Relaxed structures from a DFT study of Ag on Mo's site at the top of the slip by 1/2[1-11] on (110) in Mo (Im-3m)

They can include metastable forms and reference structures, such as a clean host or a free molecule. Learned potentials proposed many of the starting structures, and made any amorphous part.

A guest at one site (AgMo119), relaxed in r2SCAN with the slip held:
120
Lattice="7.2765 -5.1453 0 1.8191 10.2905 0 0.4548 -1.2863 22.4573" pbc="T T T"
Mo 5.458 -3.859 1.025
Mo 1.818 -1.286 1.024
Mo 4.548 -1.287 1.025
Mo 7.276 -1.287 1.024
Mo 0.91 1.286 1.027
Mo 3.638 1.286 1.026
Mo 6.367 1.286 1.027
Mo 2.728 3.86 1.022
Mo 5.458 3.859 1.023
Mo 8.186 3.859 1.023
Mo 1.819 6.432 1.023
Mo 4.548 6.432 1.029
Mo 7.275 2.573 3.25
Mo 7.28 -5.145 3.254
Mo 3.639 -2.571 3.251
Mo 6.363 -2.571 3.255
Mo 2.733 -0.002 3.254
Mo 5.458 -0.001 3.251
Mo 8.188 -0.001 3.253
Mo 1.816 2.573 3.254
Mo 4.544 2.573 3.253
Mo 3.639 5.146 3.251
Mo 6.37 5.143 3.253
Mo 2.726 7.72 3.254
Mo 5.456 -3.855 5.479
Mo 1.828 -1.292 5.484
Mo 4.548 -1.285 5.505
Mo 7.269 -1.282 5.483
Mo 0.91 1.287 5.472
Mo 3.638 1.282 5.478
Mo 6.365 1.291 5.477
Mo 2.729 3.861 5.478
Mo 5.457 3.858 5.486
Mo 8.187 3.857 5.477
Mo 1.819 6.432 5.481
Mo 4.549 6.428 5.477
Mo 7.259 -5.172 7.673
Mo 3.655 -2.583 7.703
Mo 6.395 -2.598 7.731
Mo 2.702 0.025 7.73
Mo 5.443 0.011 7.702
Mo 8.172 0.008 7.701
Mo 1.835 2.599 7.674
Mo 4.55 2.569 7.703
Mo 7.279 2.565 7.703
Mo 6.364 5.149 7.701
Mo 3.636 5.153 7.701
Mo 2.742 7.709 7.702
Mo 1.859 -1.388 9.912
Mo 4.551 -1.281 9.893
Mo 7.236 -1.189 9.915
Ag 0.91 1.284 9.934
Mo 6.402 1.331 9.939
Mo 2.687 3.827 9.913
Mo 5.456 3.86 9.902
Mo 8.226 3.894 9.914
Mo 1.82 6.43 9.95
Mo 4.514 6.388 9.939
Mo 5.399 -3.852 9.991
Mo 3.696 1.277 9.988
Mo 6.8 -3.829 12.339
Mo 5.922 -1.327 12.338
Mo 3.174 -1.244 12.331
Mo 2.293 1.263 12.336
Mo 4.101 3.857 12.334
Mo 6.818 3.854 12.337
Mo 5.016 1.293 12.386
Mo 7.722 1.254 12.376
Mo 1.391 3.879 12.364
Mo 5.901 6.421 12.386
Mo 3.192 6.464 12.373
Mo 2.246 8.987 12.363
Mo 5 -2.569 14.57
Mo 7.729 -2.58 14.56
Mo 1.366 0.006 14.56
Mo 4.094 -0.002 14.568
Mo 6.828 -0.005 14.588
Mo 3.183 2.577 14.574
Mo 5.913 2.577 14.579
Mo 8.635 2.576 14.577
Mo 2.281 5.14 14.577
Mo 5.002 5.141 14.578
Mo 7.731 5.141 14.575
Mo 4.089 7.724 14.585
Mo 6.822 -3.857 16.791
Mo 3.184 -1.282 16.796
Mo 5.91 -1.289 16.795
Mo 2.273 1.285 16.79
Mo 5.002 1.287 16.798
Mo 7.731 1.282 16.797
Mo 1.368 3.857 16.798
Mo 4.093 3.859 16.798
Mo 6.824 3.859 16.799
Mo 3.183 6.435 16.797
Mo 5.911 6.431 16.796
Mo 2.272 9.006 16.798
Mo 5.004 -2.573 19.026
Mo 7.732 -2.574 19.025
Mo 1.364 0.001 19.026
Mo 4.091 -0.001 19.025
Mo 6.823 -0.001 19.024
Mo 3.185 2.574 19.028
Mo 5.913 2.571 19.025
Mo 8.641 2.572 19.028
Mo 2.273 5.145 19.027
Mo 5.003 5.147 19.027
Mo 7.731 5.146 19.026
Mo 4.091 7.718 19.024
Mo 6.822 -3.859 21.254
Mo 3.183 -1.286 21.254
Mo 5.912 -1.286 21.253
Mo 2.274 1.286 21.253
Mo 5.005 1.285 21.253
Mo 7.731 1.286 21.253
Mo 1.364 3.86 21.253
Mo 4.093 3.858 21.253
Mo 6.82 3.859 21.255
Mo 3.186 6.432 21.256
Mo 5.912 6.432 21.253
Mo 2.273 9.005 21.251

A guest at one site (AgMo119), relaxed in r2SCAN with the slip held:
120
Lattice="7.2765 -5.1453 0 1.8191 10.2905 0 0.4548 -1.2863 22.4573" pbc="T T T"
Mo 5.455 -3.858 1.027
Mo 1.822 -1.288 1.026
Mo 4.547 -1.288 1.023
Mo 7.279 -1.289 1.023
Mo 0.907 1.285 1.027
Mo 3.636 1.287 1.023
Mo 6.366 1.286 1.023
Mo 2.729 3.86 1.022
Mo 5.46 3.858 1.023
Mo 8.187 3.86 1.026
Mo 1.817 6.434 1.024
Mo 4.548 6.433 1.023
Mo 7.277 -5.146 3.247
Mo 6.362 -2.57 3.248
Mo 2.731 -0.003 3.246
Mo 5.458 0 3.248
Mo 1.822 2.576 3.246
Mo 7.274 2.571 3.246
Mo 3.639 5.145 3.248
Mo 6.365 5.148 3.247
Mo 2.733 7.715 3.248
Mo 3.639 -2.572 3.272
Mo 8.185 -0.001 3.256
Mo 4.547 2.573 3.257
Mo 0.927 1.314 5.439
Mo 8.17 3.832 5.44
Mo 5.477 -3.876 5.508
Mo 1.8 -1.271 5.508
Mo 4.544 -1.287 5.474
Mo 7.271 -1.28 5.475
Mo 3.646 1.284 5.477
Mo 6.363 1.28 5.482
Mo 2.732 3.866 5.482
Mo 5.449 3.862 5.478
Mo 1.823 6.425 5.475
Mo 4.551 6.433 5.475
Ag 7.278 -5.145 7.74
Mo 3.638 -2.574 7.696
Mo 6.337 -2.515 7.706
Mo 2.786 0.002 7.716
Mo 5.471 0.016 7.703
Mo 8.186 0 7.704
Mo 1.796 2.55 7.698
Mo 4.548 2.573 7.701
Mo 7.299 2.595 7.697
Mo 3.624 5.128 7.704
Mo 6.311 5.144 7.716
Mo 2.757 7.661 7.706
Mo 5.483 -3.89 9.868
Mo 1.793 -1.257 9.868
Mo 7.274 -1.268 9.93
Mo 3.651 1.283 9.922
Mo 6.35 1.28 9.92
Mo 2.747 3.868 9.923
Mo 5.443 3.859 9.927
Mo 1.821 6.416 9.928
Mo 4.528 -1.296 9.95
Mo 0.91 1.379 9.997
Mo 8.188 3.771 9.999
Mo 4.568 6.438 9.951
Mo 6.821 -3.861 12.349
Mo 3.169 -1.3 12.337
Mo 7.732 1.295 12.342
Mo 1.364 3.848 12.345
Mo 5.928 6.448 12.337
Mo 5.919 -1.272 12.366
Mo 2.284 1.281 12.375
Mo 4.998 1.28 12.358
Mo 4.098 3.865 12.362
Mo 6.812 3.864 12.377
Mo 3.178 6.418 12.365
Mo 2.271 9.005 12.352
Mo 5.001 -2.573 14.57
Mo 7.733 -2.574 14.577
Mo 1.367 -0.003 14.573
Mo 4.096 -0.002 14.579
Mo 6.826 -0.001 14.575
Mo 3.183 2.573 14.579
Mo 5.913 2.571 14.579
Mo 8.642 2.575 14.578
Mo 2.269 5.147 14.575
Mo 4.998 5.147 14.579
Mo 7.729 5.15 14.576
Mo 4.094 7.717 14.572
Mo 6.821 -3.859 16.796
Mo 3.183 -1.287 16.795
Mo 5.914 -1.286 16.797
Mo 2.275 1.286 16.798
Mo 5.002 1.286 16.797
Mo 7.731 1.286 16.8
Mo 1.365 3.857 16.798
Mo 4.094 3.859 16.798
Mo 6.82 3.859 16.796
Mo 3.182 6.431 16.797
Mo 5.912 6.434 16.797
Mo 2.275 9.005 16.797
Mo 5.002 -2.573 19.026
Mo 7.731 -2.571 19.027
Mo 1.364 -0.002 19.026
Mo 4.095 0 19.026
Mo 6.822 0 19.025
Mo 3.183 2.572 19.026
Mo 5.912 2.573 19.029
Mo 8.639 2.572 19.026
Mo 2.275 5.145 19.028
Mo 5.002 5.144 19.025
Mo 7.732 5.146 19.026
Mo 4.093 7.719 19.027
Mo 6.822 -3.86 21.253
Mo 3.183 -1.286 21.255
Mo 5.912 -1.287 21.255
Mo 2.275 1.288 21.25
Mo 5.003 1.285 21.251
Mo 7.732 1.286 21.252
Mo 1.363 3.859 21.251
Mo 4.093 3.86 21.256
Mo 6.821 3.859 21.254
Mo 3.182 6.432 21.252
Mo 5.913 6.432 21.253
Mo 2.275 9.006 21.254

A guest at one site (AgMo119), relaxed in r2SCAN with the slip held:
120
Lattice="7.2765 -5.1453 0 1.8191 10.2905 0 0.4548 -1.2863 22.4573" pbc="T T T"
Mo 5.454 -3.857 1.018
Mo 1.824 -1.288 1.019
Mo 4.548 -1.286 1.046
Mo 7.27 -1.285 1.019
Mo 0.911 1.286 1.016
Mo 3.641 1.283 1.018
Mo 6.368 1.286 1.021
Mo 2.731 3.862 1.018
Mo 5.457 3.859 1.028
Mo 8.184 3.856 1.018
Mo 1.819 6.432 1.03
Mo 4.547 6.431 1.021
Mo 7.252 -5.178 3.201
Mo 3.641 -2.57 3.243
Mo 5.455 -0.002 3.242
Mo 1.841 2.604 3.201
Mo 4.556 2.57 3.25
Mo 2.733 7.711 3.25
Mo 6.393 -2.589 3.277
Mo 2.704 0.017 3.277
Mo 8.183 0.007 3.25
Mo 7.269 2.565 3.255
Mo 6.359 5.147 3.25
Mo 3.645 5.154 3.255
Mo 5.396 -3.855 5.487
Mo 1.844 -1.343 5.483
Mo 4.549 -1.286 5.481
Mo 7.25 -1.231 5.485
Ag 0.911 1.286 5.474
Mo 3.698 1.282 5.486
Mo 6.381 1.304 5.482
Mo 2.711 3.835 5.479
Mo 5.457 3.858 5.486
Mo 8.205 3.883 5.481
Mo 1.819 6.431 5.482
Mo 4.534 6.415 5.482
Mo 3.64 -2.572 7.719
Mo 6.393 -2.595 7.676
Mo 2.703 0.021 7.676
Mo 5.454 0 7.718
Mo 8.184 0.004 7.708
Mo 4.559 2.57 7.705
Mo 7.274 2.566 7.703
Mo 6.356 5.148 7.705
Mo 3.64 5.151 7.704
Mo 2.731 7.713 7.709
Mo 7.264 -5.17 7.765
Mo 1.833 2.599 7.765
Mo 5.456 -3.859 9.941
Mo 1.831 -1.286 9.936
Mo 4.549 -1.287 9.887
Mo 7.262 -1.286 9.936
Mo 0.91 1.283 9.942
Mo 3.642 1.285 9.942
Mo 6.369 1.284 9.93
Mo 2.74 3.862 9.931
Mo 5.456 3.859 9.914
Mo 8.174 3.861 9.93
Mo 1.819 6.432 9.92
Mo 4.548 6.435 9.931
Mo 4.092 3.855 12.349
Mo 6.825 3.86 12.348
Mo 6.818 -3.859 12.362
Mo 3.191 -1.281 12.352
Mo 5.904 -1.291 12.352
Mo 2.277 1.291 12.361
Mo 5.006 1.289 12.363
Mo 7.732 1.282 12.354
Mo 1.36 3.856 12.357
Mo 3.182 6.435 12.355
Mo 5.907 6.428 12.364
Mo 2.279 9.006 12.358
Mo 5.003 -2.571 14.576
Mo 7.73 -2.574 14.576
Mo 1.365 0.001 14.576
Mo 4.092 -0.001 14.575
Mo 6.822 -0.002 14.577
Mo 3.184 2.575 14.58
Mo 5.913 2.572 14.572
Mo 8.639 2.573 14.576
Mo 2.275 5.144 14.573
Mo 5.003 5.146 14.575
Mo 7.731 5.144 14.575
Mo 4.092 7.719 14.575
Mo 6.821 -3.859 16.796
Mo 3.183 -1.286 16.797
Mo 5.912 -1.286 16.796
Mo 2.274 1.286 16.798
Mo 5.005 1.286 16.798
Mo 7.733 1.287 16.794
Mo 1.364 3.86 16.799
Mo 4.093 3.857 16.794
Mo 6.82 3.86 16.799
Mo 3.184 6.431 16.798
Mo 5.911 6.431 16.795
Mo 2.274 9.004 16.796
Mo 5.003 -2.572 19.027
Mo 7.732 -2.572 19.027
Mo 1.364 0 19.026
Mo 4.093 -0.001 19.027
Mo 6.822 0 19.029
Mo 3.185 2.572 19.023
Mo 5.912 2.573 19.022
Mo 8.64 2.573 19.025
Mo 2.274 5.145 19.022
Mo 5.003 5.146 19.03
Mo 7.731 5.145 19.025
Mo 4.092 7.717 19.026
Mo 7.73 1.284 21.249
Mo 6.82 -3.857 21.255
Mo 3.187 -1.288 21.254
Mo 5.911 -1.289 21.251
Mo 2.272 1.286 21.255
Mo 5 1.288 21.252
Mo 1.367 3.857 21.252
Mo 4.094 3.86 21.25
Mo 6.825 3.858 21.252
Mo 3.182 6.434 21.253
Mo 5.912 6.433 21.251
Mo 2.274 9.004 21.254

A guest at one site (AgMo119), relaxed in r2SCAN with the slip held:
120
Lattice="7.2765 -5.1453 0 1.8191 10.2905 0 0.4548 -1.2863 22.4573" pbc="T T T"
Mo 4.546 -1.289 1.015
Mo 7.272 -1.28 1.023
Mo 0.932 1.317 0.973
Mo 3.646 1.284 1.022
Mo 6.36 1.279 1.026
Mo 8.165 3.829 0.973
Mo 2.735 3.867 1.026
Mo 5.45 3.86 1.022
Mo 1.823 6.424 1.023
Mo 4.549 6.435 1.014
Mo 5.481 -3.877 1.051
Mo 1.795 -1.269 1.052
Ag 7.275 -5.146 3.253
Mo 3.638 -2.573 3.253
Mo 6.343 -2.519 3.254
Mo 2.791 -0.006 3.25
Mo 5.471 0.019 3.255
Mo 8.186 0.001 3.254
Mo 1.8 2.544 3.254
Mo 4.548 2.573 3.254
Mo 7.295 2.6 3.253
Mo 3.624 5.125 3.255
Mo 6.304 5.152 3.251
Mo 2.754 7.664 3.253
Mo 5.481 -3.875 5.456
Mo 1.796 -1.27 5.457
Mo 4.547 -1.29 5.493
Mo 7.272 -1.28 5.486
Mo 0.931 1.317 5.536
Mo 3.646 1.285 5.487
Mo 6.362 1.279 5.483
Mo 8.164 3.829 5.535
Mo 2.734 3.867 5.483
Mo 5.45 3.861 5.486
Mo 1.823 6.426 5.485
Mo 4.548 6.435 5.494
Mo 7.277 -5.145 7.712
Mo 3.639 -2.572 7.682
Mo 6.362 -2.57 7.714
Mo 2.734 -0.006 7.714
Mo 5.457 -0.001 7.707
Mo 8.185 0.001 7.703
Mo 1.823 2.576 7.712
Mo 4.548 2.573 7.704
Mo 7.272 2.569 7.712
Mo 3.638 5.147 7.707
Mo 6.361 5.151 7.713
Mo 2.733 7.715 7.713
Mo 5.454 -3.857 9.922
Mo 1.821 -1.289 9.921
Mo 4.547 -1.29 9.933
Mo 7.281 -1.288 9.926
Mo 0.907 1.285 9.924
Mo 3.637 1.286 9.927
Mo 6.366 1.287 9.933
Mo 2.728 3.861 9.931
Mo 5.459 3.859 9.926
Mo 8.188 3.858 9.922
Mo 1.816 6.436 9.928
Mo 4.549 6.432 9.931
Mo 6.823 -3.856 12.353
Mo 3.181 -1.286 12.356
Mo 5.912 -1.285 12.353
Mo 2.275 1.286 12.358
Mo 5.003 1.282 12.356
Mo 7.731 1.285 12.36
Mo 1.366 3.856 12.356
Mo 4.093 3.86 12.357
Mo 6.819 3.861 12.354
Mo 3.184 6.431 12.354
Mo 5.913 6.433 12.355
Mo 2.273 9.005 12.353
Mo 5.002 -2.573 14.574
Mo 7.731 -2.571 14.576
Mo 1.363 -0.001 14.574
Mo 4.094 0 14.577
Mo 6.822 0 14.572
Mo 3.183 2.571 14.574
Mo 5.912 2.575 14.579
Mo 8.64 2.572 14.573
Mo 2.275 5.145 14.577
Mo 5.003 5.145 14.574
Mo 7.732 5.147 14.574
Mo 4.093 7.718 14.575
Mo 6.821 -3.859 16.796
Mo 3.182 -1.286 16.796
Mo 5.912 -1.286 16.799
Mo 2.274 1.287 16.794
Mo 5.003 1.285 16.792
Mo 7.732 1.287 16.795
Mo 1.365 3.858 16.792
Mo 4.093 3.86 16.8
Mo 6.822 3.858 16.795
Mo 3.182 6.432 16.795
Mo 5.913 6.432 16.796
Mo 2.274 9.005 16.796
Mo 5.002 -2.575 19.023
Mo 7.733 -2.574 19.025
Mo 1.363 -0.002 19.028
Mo 4.091 0.001 19.025
Mo 6.821 -0.001 19.023
Mo 3.184 2.574 19.022
Mo 5.914 2.572 19.025
Mo 8.641 2.573 19.027
Mo 2.273 5.148 19.026
Mo 5.003 5.146 19.023
Mo 7.729 5.147 19.027
Mo 4.097 7.716 19.027
Mo 6.816 -3.857 21.247
Mo 3.188 -1.29 21.247
Mo 2.276 1.29 21.246
Mo 7.73 1.282 21.246
Mo 6.818 3.862 21.246
Mo 3.189 6.429 21.246
Mo 2.274 9.004 21.244
Mo 5.913 -1.286 21.251
Mo 5.002 1.287 21.257
Mo 1.364 3.859 21.257
Mo 4.093 3.86 21.251
Mo 5.912 6.432 21.274

A guest at one site (AgMo119), relaxed in r2SCAN with the slip held:
120
Lattice="7.2765 -5.1453 0 1.8191 10.2905 0 0.4548 -1.2863 22.4573" pbc="T T T"
Mo 5.395 -3.855 1.026
Mo 1.844 -1.34 1.025
Mo 4.548 -1.286 1.026
Mo 7.25 -1.231 1.027
Ag 0.911 1.288 1.022
Mo 3.7 1.281 1.023
Mo 6.38 1.304 1.025
Mo 2.71 3.832 1.025
Mo 5.456 3.858 1.026
Mo 8.206 3.885 1.025
Mo 1.819 6.431 1.024
Mo 4.536 6.414 1.025
Mo 6.392 -2.589 3.229
Mo 2.703 0.016 3.228
Mo 7.253 -5.175 3.304
Mo 3.639 -2.569 3.264
Mo 5.456 -0.003 3.264
Mo 8.182 0.007 3.256
Mo 1.842 2.603 3.302
Mo 4.555 2.571 3.257
Mo 7.271 2.563 3.252
Mo 6.359 5.147 3.257
Mo 3.644 5.154 3.252
Mo 2.733 7.711 3.255
Mo 5.454 -3.855 5.49
Mo 1.823 -1.288 5.49
Mo 4.547 -1.287 5.464
Mo 7.273 -1.284 5.491
Mo 0.909 1.286 5.492
Mo 3.642 1.283 5.489
Mo 6.367 1.286 5.487
Mo 2.731 3.862 5.49
Mo 5.458 3.859 5.48
Mo 8.184 3.855 5.489
Mo 1.819 6.431 5.481
Mo 4.548 6.431 5.487
Mo 7.278 -5.144 7.705
Mo 3.638 -2.57 7.709
Mo 6.364 -2.572 7.705
Mo 2.731 -0.001 7.704
Mo 5.457 -0.001 7.709
Mo 8.188 -0.003 7.705
Mo 1.82 2.572 7.706
Mo 4.544 2.575 7.705
Mo 7.276 2.572 7.71
Mo 3.64 5.147 7.711
Mo 6.37 5.143 7.706
Mo 2.726 7.718 7.705
Mo 5.457 -3.857 9.924
Mo 1.819 -1.286 9.926
Mo 4.548 -1.287 9.924
Mo 7.278 -1.283 9.927
Mo 0.907 1.283 9.926
Mo 3.639 1.287 9.926
Mo 6.366 1.288 9.917
Mo 2.729 3.855 9.931
Mo 5.46 3.861 9.932
Mo 8.185 3.857 9.931
Mo 1.819 6.434 9.931
Mo 4.549 6.429 9.92
Mo 5.911 6.427 12.349
Mo 6.823 -3.858 12.355
Mo 3.183 -1.288 12.354
Mo 5.912 -1.285 12.353
Mo 2.274 1.288 12.355
Mo 5.005 1.287 12.353
Mo 7.734 1.284 12.352
Mo 1.362 3.86 12.36
Mo 4.091 3.859 12.355
Mo 6.822 3.859 12.362
Mo 3.183 6.431 12.359
Mo 2.273 9.006 12.355
Mo 5.002 -2.572 14.575
Mo 7.731 -2.573 14.575
Mo 1.364 0 14.575
Mo 4.093 0 14.573
Mo 6.819 0.001 14.579
Mo 3.183 2.572 14.572
Mo 5.913 2.572 14.57
Mo 8.641 2.572 14.575
Mo 2.275 5.146 14.57
Mo 5.003 5.144 14.58
Mo 7.731 5.145 14.574
Mo 4.094 7.718 14.572
Mo 6.819 -3.859 16.798
Mo 3.186 -1.287 16.797
Mo 5.911 -1.288 16.793
Mo 2.273 1.286 16.797
Mo 5 1.288 16.795
Mo 7.731 1.285 16.792
Mo 1.365 3.857 16.795
Mo 4.094 3.86 16.792
Mo 6.824 3.858 16.796
Mo 3.183 6.434 16.796
Mo 5.912 6.433 16.792
Mo 2.275 9.006 16.796
Mo 5.003 -2.573 19.046
Mo 7.726 -2.57 19.019
Mo 1.365 0 19.018
Mo 4.097 -0.004 19.018
Mo 6.823 0.002 19.023
Mo 3.183 2.575 19.018
Mo 5.912 2.572 19.029
Mo 8.641 2.571 19.019
Mo 2.274 5.145 19.03
Mo 5.002 5.144 19.024
Mo 7.727 5.15 19.019
Mo 4.098 7.715 19.02
Mo 5.911 -1.289 21.242
Mo 2.297 1.317 21.2
Mo 5.01 1.285 21.25
Mo 5.914 6.435 21.243
Mo 2.249 8.971 21.201
Mo 6.848 -3.876 21.279
Mo 3.159 -1.269 21.278
Mo 7.723 1.277 21.254
Mo 1.361 3.866 21.252
Mo 4.1 3.868 21.254
Mo 6.815 3.861 21.25
Mo 3.188 6.425 21.251
